Relaxed structures: amorphous SiO2/HfO2 with an oxide layer of 75% La and 25% Sc

Each slab has the added oxide between SiO2 below and HfO2 above. Learned potentials melted, quenched and relaxed it. DFT then relaxed only its middle, for up to 12 steps.

A slab (Hf24La6O108Sc2Si24), relaxed in r2SCAN:
164
Lattice="10.5 0 0 0 10.5 0 0 0 29" pbc="T T F"
O 4.412 6.795 5.136
O 7.144 5.593 5.237
O 6.762 8.245 5.275
O 9.366 8.758 5.284
O 7.743 0.365 5.469
O 1.712 7.989 5.466
O 9.973 4.476 5.718
O 1.966 5.513 5.671
Si 6.051 6.814 5.651
Si 2.872 6.86 5.856
Si 7.913 9.271 5.864
O 7.751 3.126 6.014
Si 8.308 4.665 6.04
O 5.55 1.588 6.145
Si 0.274 8.526 6.104
Si 7.18 1.645 6.345
Si 0.908 4.649 6.577
O 0.64 10.018 6.595
O 3.124 0.401 6.696
O 1.903 3.441 7.1
Si 4.538 0.977 7.263
O 5.881 6.712 7.262
O 10.245 7.582 7.303
O 8.402 5.485 7.438
O 3.268 7.054 7.434
O 7.734 9.245 7.513
Si 1.796 0.036 7.566
O 4.245 4.676 7.638
O 7.498 1.3 7.922
O 0.429 5.288 8.01
Si 4.544 6.226 8.02
Si 3.195 3.532 8.112
Si 9.655 6.299 8.088
O 5.365 10.351 8.113
O 4.045 2.17 8.221
O 1.057 1.199 8.46
Si 6.973 10.341 8.472
O 2.264 9.379 8.611
O 4.826 6.613 9.518
O 2.78 4.045 9.592
O 9.289 6.449 9.644
Si 0.624 1.265 10.007
O 7.165 9.97 10.001
Si 1.766 9.189 10.227
O 9.682 1.96 10.326
O 0.416 10.181 10.393
La 5.057 8.478 10.569
O 1.899 1.793 10.803
O 0.763 4.998 10.841
O 1.149 7.775 10.764
Si 9.776 5.585 10.935
Si 2.392 4.839 10.952
O 3.007 9.558 11.166
O 8.784 4.341 11.292
O 7.17 2.285 11.364
Si 8.758 2.709 11.479
O 3.23 6.073 11.478
O 4.458 1.915 11.834
O 7.128 8.015 11.873
La 8.699 9.742 11.905
Si 2.844 2.176 12.072
O 9.706 6.668 12.143
O 2.609 3.784 12.23
Si 5.839 2.683 12.325
Si 0.607 7.545 12.333
O 5.669 4.269 12.497
O 9.337 2.261 12.911
O 0.152 8.993 12.856
O 4.836 8.245 12.988
Si 6.395 7.953 13.325
O 2.236 1.474 13.367
O 1.468 6.73 13.412
La 3.899 5.703 13.692
O 6.33 2.199 13.801
O 7.154 9.308 13.966
La 3.079 9.657 14.034
La 7.615 4.553 14.094
O 6.47 6.591 14.149
La 0.507 2.478 14.718
O 9.805 4.676 14.75
O 4.458 0.464 15.083
O 9.394 10.002 15.075
O 1.908 4.39 15.189
Sc 0.665 5.966 15.175
O 3.283 7.484 15.319
Si 7.828 9.645 15.417
O 1.373 0.137 15.542
O 4.396 3.717 15.479
Hf 5.45 2.021 15.632
O 0.694 8.001 15.922
Si 0.233 9.546 15.925
O 7.184 0.464 16.1
O 7.26 3.519 16.067
O 7.812 8.323 16.304
Hf 2.951 4.013 16.915
O 3.95 5.759 17.234
Hf 2.658 7.398 17.154
O 3.441 2.072 17.319
O 0.815 2.429 17.362
O 1.244 5.815 17.394
O 0.014 9.933 17.482
O 5.908 2.175 17.738
O 2.912 9.331 17.662
Sc 2.019 0.646 17.765
O 6.599 5.791 17.903
O 5.797 9.286 17.858
Hf 7.348 3.826 17.998
Hf 7.271 7.713 18.136
Hf 7.078 0.461 18.179
O 9.204 4.388 18.489
O 8.394 1.969 18.569
O 9.149 7.245 18.665
O 3.584 4.056 19.024
O 8.186 9.527 18.988
Hf 10.27 2.497 19.073
Hf 4.841 5.745 19.127
Hf 0.057 5.806 19.077
O 3.598 7.391 19.104
Hf 4.484 2.253 19.25
Hf 4.364 9.287 19.25
Hf 10.106 9.145 19.262
O 3.337 0.596 19.433
O 0.585 0.601 19.609
O 6.073 3.96 19.681
O 0.901 7.625 19.683
O 5.885 0.592 19.769
O 0.877 4.059 19.754
O 6.033 7.538 19.761
O 10.076 2.312 21.342
O 10.075 5.811 21.342
O 10.075 9.312 21.342
O 4.822 2.314 21.366
O 4.821 5.813 21.365
O 4.821 9.312 21.366
O 7.349 2.315 21.55
O 2.103 5.807 21.549
O 2.104 2.305 21.551
O 7.348 5.812 21.55
O 2.104 9.308 21.552
O 7.346 9.313 21.552
Hf 0.99 0.557 21.83
Hf 6.234 0.564 21.847
Hf 0.989 4.057 21.827
Hf 6.234 4.062 21.848
Hf 0.989 7.558 21.827
Hf 6.234 7.561 21.847
Hf 3.569 2.306 22.949
Hf 8.826 2.312 22.93
Hf 3.568 5.807 22.947
Hf 8.826 5.811 22.929
Hf 3.57 9.306 22.949
Hf 8.825 9.311 22.93
O 4.864 0.56 23.322
O 10.117 0.561 23.297
O 4.865 4.06 23.323
O 10.12 4.059 23.298
O 4.865 7.558 23.322
O 10.119 7.562 23.297
O 2.421 0.556 23.37
O 7.678 0.565 23.365
O 2.422 4.057 23.365
O 7.68 4.064 23.366
O 2.421 7.556 23.365
O 7.679 7.561 23.364

A slab (Hf24La6O108Sc2Si24), relaxed in r2SCAN:
164
Lattice="10.5 0 0 0 10.5 0 0 0 29" pbc="T T F"
O 4.008 6.889 5.189
O 0.987 2.714 5.327
O 1.86 5.415 5.316
O 1.375 8.033 5.373
O 0.278 0.039 5.52
O 5.607 4.732 5.56
O 6.736 7.254 5.574
O 9.162 8.438 5.727
Si 2.464 6.873 5.786
O 5.872 1.86 5.91
Si 0.933 4.253 5.949
Si 5.41 6.345 5.883
Si 0.179 8.973 6.026
O 9.908 4.815 6.054
Si 1.073 1.298 6.179
O 6.916 9.828 6.173
O 2.594 0.757 6.4
Si 6.163 3.413 6.377
O 7.766 3.491 6.395
Si 7.649 8.38 6.365
Si 6.219 0.589 6.907
Si 8.824 4.387 7.195
O 2.664 7.051 7.406
O 1.383 4.031 7.478
O 5.21 6.527 7.482
O 4.829 0.07 7.603
O 0.377 8.959 7.625
O 0.527 1.597 7.709
Si 3.307 0.58 7.855
O 5.564 3.476 7.877
O 8.032 5.595 7.875
O 7.292 1.156 8.02
O 7.77 8.082 7.975
Si 3.836 6.4 8.333
O 9.531 3.603 8.435
O 3.392 2.081 8.478
Si 0.557 3.048 8.457
O 3.46 4.846 8.456
Si 4.21 3.451 8.741
O 2.446 10.055 8.817
Si 7.882 6.808 8.924
Si 0.961 9.388 9.089
La 8.719 1.29 9.671
O 9.169 7.045 9.828
O 4.045 7.09 9.765
O 6.642 6.569 9.9
O 10.423 10.301 9.873
O 0.921 2.994 10.029
O 1.15 8.01 9.979
O 4.676 3.328 10.286
O 0.652 5.507 10.507
Si 0.05 7.003 10.613
Si 5.386 7.18 10.71
O 7.023 1.915 10.902
O 5.595 8.671 11.207
Si 5.595 2.416 11.288
Si 0.592 4.071 11.308
O 4.662 1.16 11.8
O 5.079 6.075 11.88
O 9.778 3.632 12.087
O 10.317 7.325 12.179
O 1.764 4.218 12.428
O 5.677 3.462 12.554
Hf 5.167 9.882 12.796
Si 5.444 4.996 13.039
La 2.498 6.662 13.176
La 3.198 2.496 13.293
O 4.09 8.303 13.483
O 6.95 10.014 13.524
O 4.03 4.888 13.841
Si 10.09 7.547 13.804
O 1.154 1.712 13.925
O 6.752 5.467 13.87
O 8.704 8.253 14.202
O 0.863 8.521 14.153
O 4.248 0.312 14.394
La 10.274 3.625 14.479
O 10.419 6.11 14.485
Si 8.067 9.713 14.684
Sc 0.748 10.479 14.733
O 9.301 0.252 14.764
O 4.058 2.82 15.4
O 2.728 6.53 15.444
Si 6.791 5.431 15.524
O 5.277 5.92 15.893
La 4.472 8.149 15.866
O 1.596 3.887 15.96
O 7.329 4.021 16.041
Hf 3.591 4.67 16.097
O 7.25 9.66 16.08
O 7.603 6.676 16.205
O 2.155 10.408 16.178
Hf 3.958 1.023 16.268
La 1.002 6.79 17.049
O 4.725 9.908 17.289
O 4.827 4.229 17.64
O 5.407 1.657 17.719
O 0.308 8.95 17.734
O 7.897 1.585 17.757
O 2.766 1.788 17.787
O 10.295 4.825 17.762
Si 7.276 6.892 17.805
O 0.227 1.644 17.88
O 3.042 8.008 17.92
Hf 6.734 10.443 17.901
Sc 6.733 3.35 17.962
O 2.565 5.205 17.992
O 6.205 8.085 18.069
Hf 1.518 0.022 18.162
Hf 1.365 3.436 18.193
O 8.716 7.255 18.433
O 7.167 5.443 18.552
Hf 4.35 8.662 19.243
O 8.278 10.091 19.218
Hf 9.237 1.612 19.296
Hf 4.131 1.662 19.424
Hf 4.121 4.906 19.386
Hf 9.196 5.126 19.382
Hf 9.714 8.676 19.429
O 8.194 3.356 19.466
O 2.999 10.343 19.491
O 2.831 3.31 19.702
O 0.141 3.385 19.849
O 5.552 10.403 19.78
O 5.428 3.298 19.886
O 0.136 6.816 19.879
O 4.862 6.777 19.865
O 0.258 10.444 19.875
O 4.224 1.587 21.517
O 9.474 1.59 21.505
O 4.223 5.086 21.517
O 9.477 5.092 21.502
O 4.22 8.593 21.517
O 9.474 8.6 21.503
O 1.506 1.591 21.708
O 6.752 1.588 21.711
O 1.506 5.088 21.704
O 6.752 5.091 21.703
O 1.503 8.592 21.71
O 6.75 8.591 21.704
Hf 0.391 3.339 21.988
Hf 5.638 3.339 21.997
Hf 0.393 6.84 21.986
Hf 5.637 6.84 21.997
Hf 0.389 10.342 21.99
Hf 5.635 10.339 22
Hf 2.975 1.587 23.103
Hf 8.229 1.589 23.093
Hf 2.974 5.085 23.101
Hf 8.228 5.091 23.087
Hf 2.973 8.589 23.103
Hf 8.227 8.591 23.089
O 1.827 3.34 23.524
O 4.272 3.335 23.473
O 7.082 3.343 23.518
O 9.522 3.341 23.459
O 1.83 6.837 23.519
O 4.272 6.838 23.473
O 7.083 6.842 23.517
O 9.525 6.843 23.456
O 1.828 10.341 23.524
O 4.271 10.338 23.478
O 7.081 10.338 23.522
O 9.523 10.342 23.466

A slab (Hf24La6O108Sc2Si24), relaxed in r2SCAN:
164
Lattice="10.5 0 0 0 10.5 0 0 0 29" pbc="T T F"
O 7.545 0.778 5.039
O 10.329 0.141 5.155
O 1.851 8.677 5.267
O 4.796 1.503 5.383
O 2.276 0.732 5.533
O 2.401 5.958 5.485
O 6.737 3.185 5.551
Si 8.825 0.057 5.768
Si 6.364 1.635 5.796
O 4.416 7.71 5.768
O 8.548 8.969 5.763
Si 2.773 7.508 5.92
Si 1.202 10.078 5.86
O 2.776 3.269 6.043
O 6.147 5.694 5.963
Si 3.366 1.736 6.15
O 0.393 4.509 6.499
Si 2.027 4.667 6.453
Si 6.69 4.343 6.663
O 9.346 6.672 6.704
Si 5.548 6.995 6.724
Si 8.456 7.984 7.028
O 8.212 4.478 7.206
O 6.854 7.806 7.236
O 8.913 0.657 7.3
Si 9.656 5.201 7.315
O 6.475 1.238 7.378
O 2.497 7.604 7.52
O 0.888 9.844 7.451
O 3.584 1.217 7.665
O 5.593 3.934 7.806
O 2.55 5.073 7.941
O 4.798 6.534 8.085
O 9.142 8.653 8.333
Si 7.773 1.135 8.362
Si 3.217 6.475 8.431
O 1.161 2.015 8.501
Si 0.05 9.358 8.753
Si 2.746 1.827 8.925
O 10.115 5.268 8.862
O 9.013 2.226 9.085
Si 6.278 3.896 9.366
O 7.565 10.468 9.539
Si 10.485 1.849 9.611
O 6.571 2.337 9.647
O 3.183 3.223 9.603
O 7.531 4.924 9.6
O 10.138 0.15 9.758
O 0.641 8.304 9.812
O 3.151 6.135 10.023
O 2.869 0.67 10.067
Si 9.061 5.082 10.179
O 5.193 4.542 10.381
Si 3.577 4.559 10.467
Si 8.652 10.423 10.768
O 9.285 6.536 10.859
O 0.796 1.954 11.04
Si 10.171 7.83 11.094
O 9.318 3.939 11.252
O 9.047 8.999 11.34
Si 2.138 1.072 11.512
La 5.61 1.047 11.651
O 8.285 1.067 11.792
O 3.187 4.524 11.992
O 1.677 10.209 12.204
O 3.294 1.821 12.32
O 0.698 7.724 12.307
Sc 8.444 2.942 12.797
O 5.832 9.593 12.837
La 4.609 6.885 12.877
O 5.893 2.741 13.075
Si 1.422 8.898 13.193
O 6.588 5.869 13.38
Hf 4.065 3.584 13.598
O 2.801 8.313 13.76
O 9.71 2.604 14.067
O 3.946 5.377 14.334
O 0.388 9.482 14.261
Si 6.377 9.405 14.386
O 7.945 9.58 14.605
O 5.904 7.851 14.828
O 3.134 2.523 14.948
Si 6.924 6.426 14.877
O 8.429 6.949 15.082
La 0.779 1.296 15.161
O 5.636 10.463 15.375
Hf 9.443 8.61 15.652
Sc 4.179 1.146 15.955
O 6.484 5.433 16.047
O 0.434 7.364 15.999
La 2.679 7.961 16.289
O 2.697 10.475 16.314
O 10.035 0.012 16.394
La 10.189 5.411 17.512
O 8.688 8.886 17.773
O 4.586 1.284 17.858
O 8.229 6.442 17.936
O 1.86 6.498 17.922
O 4.714 6.502 17.942
O 8.114 3.825 17.951
O 1.679 3.887 18.015
La 6.704 10.407 18.003
O 4.862 3.923 18.116
Hf 6.571 5.243 18.086
O 4.571 9.129 18.085
O 1.492 9.045 18.18
Hf 10.2 10.243 18.396
O 1.183 1.136 18.46
Hf 3.266 5.18 18.553
Hf 3.035 10.478 18.587
O 8.851 1.085 18.763
O 6.54 1.464 19.643
Hf 4.902 2.562 19.633
Hf 1.486 2.73 19.641
Hf 8.225 2.768 19.628
O 10.21 6.616 19.575
Hf 8.368 7.647 19.555
Hf 4.897 7.779 19.619
O 6.569 6.583 19.736
Hf 1.441 7.657 19.698
O 3.183 1.432 19.968
O 10.142 3.551 20.038
O 6.698 9.074 19.956
O 6.565 3.954 20.114
O 3.194 6.583 20.055
O 10.118 9.134 20.113
O 3.147 3.93 20.164
O 3.101 9.155 20.165
O 1.38 2.711 21.783
O 4.882 2.71 21.78
O 8.384 2.712 21.778
O 1.374 7.962 21.775
O 4.883 7.96 21.775
O 8.393 7.962 21.775
O 1.379 5.237 21.971
O 4.88 5.235 21.972
O 8.381 5.238 21.967
O 1.381 10.489 21.97
O 4.882 10.486 21.971
O 8.384 10.489 21.967
Hf 3.128 4.121 22.265
Hf 6.631 4.122 22.262
Hf 10.129 4.12 22.263
Hf 3.129 9.375 22.259
Hf 6.634 9.373 22.257
Hf 10.132 9.37 22.26
Hf 1.381 1.455 23.365
Hf 4.882 1.457 23.362
Hf 8.384 1.456 23.36
Hf 1.378 6.709 23.359
Hf 4.881 6.708 23.359
Hf 8.383 6.708 23.358
O 6.633 2.75 23.733
O 10.127 2.748 23.736
O 3.131 2.751 23.738
O 3.127 8.001 23.727
O 6.634 8.001 23.727
O 10.132 8 23.738
O 3.131 0.309 23.786
O 6.633 0.308 23.785
O 10.131 0.305 23.788
O 3.13 5.562 23.787
O 6.631 5.56 23.785
O 10.128 5.556 23.787

A slab (Hf24La6O108Sc2Si24), relaxed in r2SCAN:
164
Lattice="10.5 0 0 0 10.5 0 0 0 29" pbc="T T F"
O 3.939 5.173 5.147
O 6.318 6.711 5.125
O 8.316 8.392 5.303
O 9.181 1.003 5.445
O 1.421 1.264 5.378
O 1.202 4.577 5.443
O 3.978 0.631 5.579
O 8.992 4.563 5.641
O 5.67 9.144 5.611
O 0.269 9.429 5.579
O 10.44 6.802 5.651
O 6.534 1.057 5.803
Si 5.37 5.598 5.816
Si 6.825 8.054 5.886
Si 0.126 0.5 5.962
O 6.305 4.277 5.973
Si 2.709 4.539 6.035
Si 9.786 8.22 6.01
Si 10.389 5.257 6.124
Si 2.78 1.459 6.248
Si 5.329 0.082 6.254
O 3.137 3.019 6.332
Si 7.97 1.132 6.526
Si 7.769 4.099 6.631
O 8.038 2.604 7.161
O 4.993 6.322 7.217
O 2.613 5.385 7.42
O 7.034 8.044 7.515
O 0.086 0.824 7.574
O 9.595 8.329 7.625
O 8.042 10.459 7.638
O 2.591 0.856 7.749
O 10.423 5.112 7.758
O 5.168 0.045 7.877
O 7.86 4.992 7.981
Si 8.206 8.943 8.204
Si 3.793 6.082 8.26
O 3.717 7.919 8.421
Si 1.27 0.757 8.675
Si 4.541 9.247 8.761
Si 9.235 4.966 8.85
O 1.573 2.091 9.53
O 4.32 5.451 9.622
O 9.072 6.441 9.601
O 0.949 10.086 9.723
O 8.085 8.743 9.754
O 9.128 3.89 10.054
O 4.609 9.488 10.299
O 6.433 6.853 10.401
O 4.004 1.378 10.718
Si 8.036 7.249 10.681
Si 5.524 5.573 10.82
Si 2.484 1.999 10.889
O 6.579 4.291 10.887
O 6.691 0.195 11.13
Si 0.583 10.299 11.324
Si 5.041 0.235 11.366
O 2.585 3.502 11.372
Si 8.165 4.314 11.354
O 9.486 0.048 11.585
O 1.486 1.072 11.816
O 8.394 5.894 11.835
O 8.069 8.309 12.014
O 1.137 9.002 12.029
Si 7.938 9.946 11.967
O 4.707 5.687 12.197
O 1.772 6.446 12.224
O 8.643 3.528 12.659
Hf 2.895 4.802 12.732
O 4.715 0.102 12.895
Si 1.593 7.817 13.049
O 7.708 0.017 13.443
La 9.795 5.589 13.838
La 9.107 1.609 14.045
O 3.837 3.733 14.015
O 1.23 4.376 13.977
O 0.327 7.643 14.068
O 2.82 8.193 14.056
O 0.962 0.835 14.69
La 5.604 0.578 14.951
O 6.979 2.408 15.008
La 5.71 4.239 15.235
O 6.318 8.39 15.198
La 1.898 2.731 15.405
Sc 4.308 7.982 15.42
O 8.415 6.627 15.55
La 1.098 9.333 15.682
Si 7.789 8.111 15.811
O 8.822 9.393 15.798
O 9.875 2.815 15.886
O 4.081 6.09 15.941
O 4.301 2.433 16.054
O 3.739 9.814 16.091
O 0.288 0.289 17.498
O 7.852 4.473 17.499
O 2.539 7.965 17.542
O 7.672 8.04 17.5
Hf 9.138 2.956 17.707
O 5.23 4.463 17.733
O 10.403 4.697 17.679
O 10.323 7.952 17.667
O 5.403 0.787 17.823
O 8.235 1.048 17.771
O 5.024 7.926 17.767
Sc 9.022 6.234 17.875
Hf 9.061 9.69 17.94
Hf 4.18 2.607 17.969
O 2.65 4.016 18.013
Hf 3.865 6.142 17.97
Hf 3.863 9.721 18.131
O 2.785 1.192 18.225
Hf 1.127 0.718 19.237
Hf 6.617 4.499 19.245
Hf 1.118 4.586 19.227
Hf 1.198 7.886 19.178
Hf 6.74 1.005 19.29
Hf 6.435 7.953 19.256
O 0.156 2.638 19.413
O 2.371 6.195 19.363
O 7.656 6.265 19.377
O 7.649 9.654 19.44
O 7.766 2.819 19.464
O 2.345 9.579 19.508
O 5.213 2.672 19.733
O 5.12 6.178 19.684
O 10.364 6.225 19.715
O 10.294 9.649 19.72
O 5.126 9.61 19.762
O 1.036 0.916 21.366
O 6.286 0.917 21.369
O 1.036 4.426 21.364
O 6.286 4.422 21.368
O 1.038 7.923 21.366
O 6.287 7.923 21.368
O 3.759 0.926 21.562
O 9.008 0.927 21.562
O 3.759 4.426 21.563
O 9.008 4.426 21.561
O 3.759 7.925 21.561
O 9.01 7.924 21.561
Hf 10.124 6.176 21.849
Hf 10.124 9.676 21.849
Hf 4.873 2.676 21.855
Hf 10.122 2.677 21.851
Hf 4.874 6.177 21.852
Hf 4.875 9.676 21.851
Hf 2.288 0.923 22.951
Hf 7.539 0.923 22.953
Hf 2.288 4.425 22.95
Hf 7.539 4.425 22.953
Hf 2.288 7.924 22.951
Hf 7.54 7.924 22.952
O 0.996 2.677 23.32
O 6.246 2.675 23.326
O 0.995 6.177 23.323
O 6.246 6.179 23.324
O 0.995 9.675 23.323
O 6.246 9.676 23.324
O 3.436 2.675 23.378
O 8.687 2.677 23.378
O 3.436 6.175 23.376
O 8.688 6.173 23.377
O 3.436 9.675 23.375
O 8.687 9.674 23.375

A slab (Hf24La6O108Sc2Si24), relaxed in r2SCAN:
164
Lattice="10.5 0 0 0 10.5 0 0 0 29" pbc="T T F"
O 1.486 5.811 5.068
O 2.027 2.975 5.324
O 1.448 0.438 5.362
O 0.643 8.482 5.424
O 9.312 0.175 5.742
O 3.98 1.221 5.739
O 10.128 4.132 5.821
Si 1.259 4.335 5.781
O 6.756 0.891 5.905
Si 1.515 7.2 5.977
O 5.111 9.277 5.985
Si 0.287 9.986 5.984
Si 2.407 1.551 6.058
O 3.102 7.544 6.191
Si 5.26 0.381 6.31
Si 8.188 0.898 6.717
Si 4.492 8.036 6.869
O 8.543 2.497 7.043
O 7.865 5.227 6.997
Si 9.067 4.085 7.076
O 5.612 6.841 7.064
O 1.867 4.511 7.284
O 0.76 6.857 7.383
O 0.387 9.993 7.607
O 2.063 1.444 7.688
O 5.217 0.581 7.911
Si 6.961 6.324 7.863
O 8.077 10.421 8.062
Si 0.943 5.465 8.204
O 10.018 4.666 8.327
O 7.754 7.709 8.296
O 4.125 8.691 8.326
Si 0.948 0.635 8.608
Si 7.721 9.149 8.973
Si 4.861 9.972 9.019
O 10.313 1.678 9.218
O 6.756 5.467 9.252
O 1.605 5.726 9.621
O 6.241 9.338 9.602
O 1.67 0.094 9.928
O 8.462 3.469 10.168
O 8.726 9.072 10.204
O 4.183 10.477 10.358
Si 9.477 2.24 10.534
Si 7.5 4.758 10.558
O 4.013 6.54 10.725
Si 2.54 6.013 10.911
Si 2.795 0.408 11.047
O 8.595 1.026 11.142
O 8.238 5.92 11.396
O 3.032 1.962 11.455
O 6.284 4.175 11.491
Si 8.619 9.959 11.556
O 0 2.703 11.727
O 2.452 4.601 11.749
O 1.642 7.199 11.691
La 5.59 7.442 12.128
O 2.447 9.884 12.245
O 7.178 9.648 12.309
O 9.834 9.406 12.4
Si 3.024 3.259 12.452
Si 2.229 8.344 12.764
La 9.886 6.609 12.877
Si 5.989 4.211 13.103
O 4.395 3.664 13.238
Si 0.314 2.623 13.338
O 3.59 7.791 13.379
O 1.972 2.773 13.605
O 6.027 5.755 13.614
O 10.296 4.101 13.932
O 1.107 8.309 13.929
Si 6.695 9.905 13.901
O 10.488 1.227 14.03
O 6.964 3.389 14.042
O 5.678 0.605 14.105
O 6.124 8.448 14.292
O 8.848 7.744 14.364
Sc 9.882 9.676 14.402
O 7.989 10.328 14.811
O 1.823 5.099 15.373
Si 0.298 4.492 15.528
La 6.829 1.815 15.655
La 7.14 6.949 15.696
Sc 3.681 4.474 15.783
La 2.497 7.752 15.873
La 2.076 1.051 15.955
O 9.861 5.716 16.032
O 0.418 9.771 16.121
O 4.391 2.673 16.163
O 0.216 3.003 16.193
O 4.511 6.204 16.161
O 3.562 9.733 16.279
O 5.947 7.945 17.711
O 8.649 7.922 17.736
O 5.859 0.941 17.762
O 8.631 1.034 17.76
O 5.902 4.438 17.902
O 3.35 4.458 17.89
O 0.749 7.822 17.862
O 0.69 1.012 17.973
O 8.624 4.386 17.968
Hf 10.119 9.67 18.03
O 3.298 1.06 18.075
O 0.677 4.523 18.084
O 3.409 7.852 18.101
Hf 4.593 9.719 18.105
Hf 10.049 2.762 18.238
Hf 10.009 6.167 18.206
Hf 4.699 2.703 18.259
Hf 4.772 6.196 18.265
Hf 7.383 0.911 19.361
Hf 7.375 8.008 19.354
Hf 7.334 4.422 19.47
O 6.258 9.695 19.499
Hf 2.013 0.963 19.62
O 6.296 2.638 19.584
Hf 2.082 4.48 19.552
O 6.33 6.253 19.591
Hf 2.041 7.916 19.587
O 0.991 9.665 19.554
O 1.014 2.724 19.719
O 1.012 6.224 19.765
O 8.79 6.246 19.846
O 8.782 9.699 19.768
O 8.771 2.66 19.887
O 3.507 2.768 19.922
O 3.531 6.123 19.916
O 3.496 9.72 19.87
O 5.237 0.95 21.525
O 10.484 0.96 21.513
O 5.241 4.453 21.522
O 10.485 4.457 21.516
O 5.241 7.945 21.528
O 10.488 7.954 21.517
O 2.71 0.945 21.709
O 7.956 0.96 21.717
O 2.71 4.445 21.711
O 7.958 4.462 21.721
O 2.714 7.944 21.716
O 7.959 7.957 21.72
Hf 3.826 2.697 22.002
Hf 9.072 2.709 22.001
Hf 3.828 6.193 22.006
Hf 9.074 6.209 22.006
Hf 3.827 9.696 22.007
Hf 9.071 9.709 22
Hf 1.237 0.948 23.097
Hf 6.488 0.955 23.11
Hf 1.238 4.445 23.1
Hf 6.487 4.455 23.112
Hf 1.239 7.946 23.101
Hf 6.489 7.952 23.115
O 2.386 2.694 23.523
O 5.194 2.705 23.479
O 7.637 2.706 23.532
O 10.444 2.705 23.473
O 2.383 6.192 23.524
O 5.191 6.197 23.488
O 7.636 6.209 23.538
O 10.442 6.203 23.479
O 2.382 9.695 23.524
O 5.19 9.702 23.486
O 7.633 9.706 23.529
O 10.441 9.709 23.471

A slab (Hf24La6O108Sc2Si24), relaxed in r2SCAN:
164
Lattice="10.5 0 0 0 10.5 0 0 0 29" pbc="T T F"
O 3.78 10.468 5.236
O 1.109 0.936 5.314
O 9.047 0.356 5.525
O 6.567 9.819 5.495
O 8.426 7.992 5.653
Si 2.573 0.771 5.995
Si 8.095 9.594 6.027
Si 10.237 1.318 6.149
O 10.096 2.97 6.16
O 6.473 6.124 6.151
Si 5.128 10.182 6.16
O 3.135 2.263 6.334
O 8.878 5.301 6.399
Si 7.968 6.648 6.508
O 5.051 3.951 6.679
O 5.435 1.147 6.842
O 4.681 8.892 7.045
Si 4.541 2.48 7.13
Si 9.962 4.317 7.122
Si 5.628 5.337 7.302
O 0.673 5.413 7.401
O 2.347 10.496 7.431
O 8.275 9.634 7.639
O 10.433 0.871 7.704
O 2.32 7.533 7.82
O 4.578 6.407 7.91
O 7.896 7.128 8.078
Si 3.906 7.888 8.059
Si 0.96 6.769 8.295
O 10.276 7.886 8.283
Si 1.273 0.52 8.535
O 6.603 4.826 8.501
O 9.624 3.639 8.569
Si 8.754 8.41 8.591
O 4.354 2.448 8.736
O 1.819 1.959 9.089
O 2.803 4.382 9.532
O 4.207 8.509 9.509
Si 3.07 2.79 9.641
O 1.201 6.351 9.89
O 0.984 10.2 9.905
Si 6.661 5.347 10.02
Si 9.264 3.849 10.144
O 8.601 8.483 10.16
O 6.15 6.851 10.257
O 8.241 5.197 10.357
O 8.385 2.579 10.603
Si 2.391 5.507 10.62
Si 4.762 7.575 10.702
O 3.607 6.501 10.985
O 7.721 0.14 11.07
O 5.798 4.456 11.057
O 3.357 2.474 11.21
O 10.317 4.248 11.259
Si 8.553 9.362 11.49
Si 0.95 10.36 11.568
Si 7.754 1.597 11.753
O 6.201 2.061 11.962
O 5.127 8.465 11.965
O 10.056 9.582 12.048
O 0.733 1.424 12.053
O 2.271 4.74 12.082
O 2.161 9.643 12.298
Si 5.999 3.592 12.422
Si 3.078 3.4 12.506
O 7.822 8.537 12.672
La 9.086 5.584 12.755
O 8.483 1.492 13.195
O 4.547 3.7 13.232
Si 6.236 8.355 13.158
O 7.242 4.124 13.315
Si 0.757 1.94 13.64
O 2.359 2.591 13.723
O 6.324 6.864 13.737
O 10.4 3.258 14.133
O 5.734 9.57 14.081
O 10.077 6.597 14.401
La 3.104 9.667 14.374
O 0.813 0.612 14.563
Sc 8.168 2.649 14.873
La 9.988 9.166 15.137
O 6.214 2.239 15.282
Sc 4.356 2.752 15.458
O 1.588 8.297 15.73
La 0.34 5.062 15.839
La 5.714 6.191 15.827
O 3.771 0.926 15.947
O 4.256 8.014 15.857
O 8.605 0.948 16.016
O 3.86 4.591 16.008
O 8.557 4.285 16.14
La 6.331 10.444 16.094
O 7.992 8.483 16.259
Hf 2.831 7.886 17.275
O 1.878 5.987 17.48
O 2.215 2.766 17.765
O 4.739 2.801 17.799
O 7.191 6.204 17.768
O 10.015 9.649 17.774
O 2.242 9.83 17.779
O 10.041 2.881 17.878
O 9.765 6.244 17.866
O 4.824 9.913 17.855
Hf 8.954 1.052 17.984
O 4.439 6.338 17.962
Hf 3.396 0.978 18.06
Hf 3.338 4.514 18.057
Hf 8.523 8.003 18.141
Hf 8.492 4.449 18.221
O 7.521 2.473 18.386
O 7.482 10.202 18.436
O 1.868 7.888 19.267
Hf 0.866 2.767 19.408
Hf 0.699 6.249 19.377
Hf 5.859 6.324 19.419
Hf 0.858 9.698 19.358
Hf 5.876 2.893 19.45
Hf 5.844 9.609 19.506
O 1.973 1.004 19.605
O 1.882 4.558 19.59
O 7.112 7.96 19.559
O 7.041 4.587 19.653
O 9.934 0.994 19.825
O 4.836 1.051 19.843
O 4.55 4.494 19.83
O 9.824 4.524 19.863
O 9.883 8.026 19.855
O 4.646 8.027 19.96
O 0.545 2.77 21.542
O 5.798 2.771 21.548
O 0.548 6.266 21.541
O 5.797 6.272 21.549
O 0.547 9.768 21.542
O 5.8 9.768 21.547
O 3.272 2.773 21.744
O 8.518 2.772 21.736
O 3.27 6.274 21.743
O 8.52 6.274 21.735
O 3.27 9.775 21.744
O 8.522 9.771 21.736
Hf 4.386 1.023 22.036
Hf 9.635 1.023 22.024
Hf 4.386 4.525 22.033
Hf 9.634 4.522 22.022
Hf 4.384 8.025 22.035
Hf 9.636 8.023 22.023
Hf 1.799 2.772 23.129
Hf 7.052 2.77 23.13
Hf 1.798 6.27 23.129
Hf 7.053 6.272 23.13
Hf 1.797 9.771 23.13
Hf 7.054 9.769 23.13
O 0.506 1.022 23.497
O 5.76 1.021 23.505
O 0.505 4.523 23.497
O 5.758 4.525 23.505
O 8.199 4.522 23.549
O 0.504 8.022 23.497
O 5.758 8.027 23.505
O 2.946 1.023 23.559
O 8.201 1.021 23.552
O 2.946 4.523 23.557
O 2.944 8.023 23.558
O 8.201 8.021 23.553
